Relaxed structures: P21/c Ba2Bi2O5(100) on P-3m1 HfS2(0001)

1 cell of Ba2Bi2O5(100) on 4 of HfS2(0001), with [001] along [1-100]; the film is strained by +3.6% and −3.8% in the plane and +0.7% along its normal. The learned potential PET-MAD placed the film on the substrate, for up to three pairs of terminations. DFT then relaxed up to 6 Å on each side of the interface, with the rest of the substrate held and the rest of the film rigid, and the same atoms of each slab alone.

The strained slab of P21/c Ba2Bi2O5(100) alone (12 Ba, 12 Bi and 30 O atoms), relaxed in r2SCAN+rVV10:
54
Lattice="0 6.287 0 -7.2596 0 0 0 0 34.56" pbc="T T F"
O -3.536 0.427 6.74
Bi -3.858 4.68 7.158
Bi -5.623 1.272 7.296
O -5.315 5.677 8.416
O -0.026 1.482 8.649
O -4.7 2.635 8.589
O -2.409 4.645 8.602
Ba -2.463 1.09 9.008
Ba -7.241 4.081 9.145
Ba -3.584 4.134 10.926
Ba -6.178 0.98 10.959
O -3.714 0.557 11.343
O -1.44 2.519 11.426
O -6.024 3.735 11.414
O -1.047 5.642 11.477
Bi -2.214 0.548 12.754
Bi -0.322 3.678 12.76
O -3.081 4.963 13.646
O -6.712 1.819 13.653
Bi -3.943 3.075 14.535
Bi -5.831 6.235 14.533
O -4.731 1.146 15.869
O -2.395 3.007 15.888
O -5.031 4.274 15.871
O -0.108 6.14 15.894
Ba -7.21 2.684 16.334
Ba -2.559 5.823 16.329
Ba -3.592 2.692 18.225
Ba -6.204 5.835 18.228
O -1.418 1.085 18.681
O -6.04 2.366 18.665
O -1.123 4.238 18.681
O -3.76 5.507 18.662
Bi -0.322 2.278 20.023
Bi -2.214 5.436 20.017
O -6.712 0.42 20.916
O -3.081 3.563 20.909
Bi -3.943 1.676 21.798
Bi -5.831 4.836 21.796
O -2.382 1.623 23.148
O -5.061 2.846 23.124
O -4.663 6.026 23.078
O -0.071 4.816 23.213
Ba -2.531 4.388 23.593
Ba -7.202 1.24 23.652
Ba -3.595 1.302 25.427
Ba -6.078 4.289 25.562
O -3.639 3.91 25.923
O -6.025 0.745 25.97
O -1.056 2.757 25.976
O -1.665 5.992 26.15
Bi -1.982 4.114 27.272
Bi -0.215 0.706 27.419
O -7.136 4.97 27.829
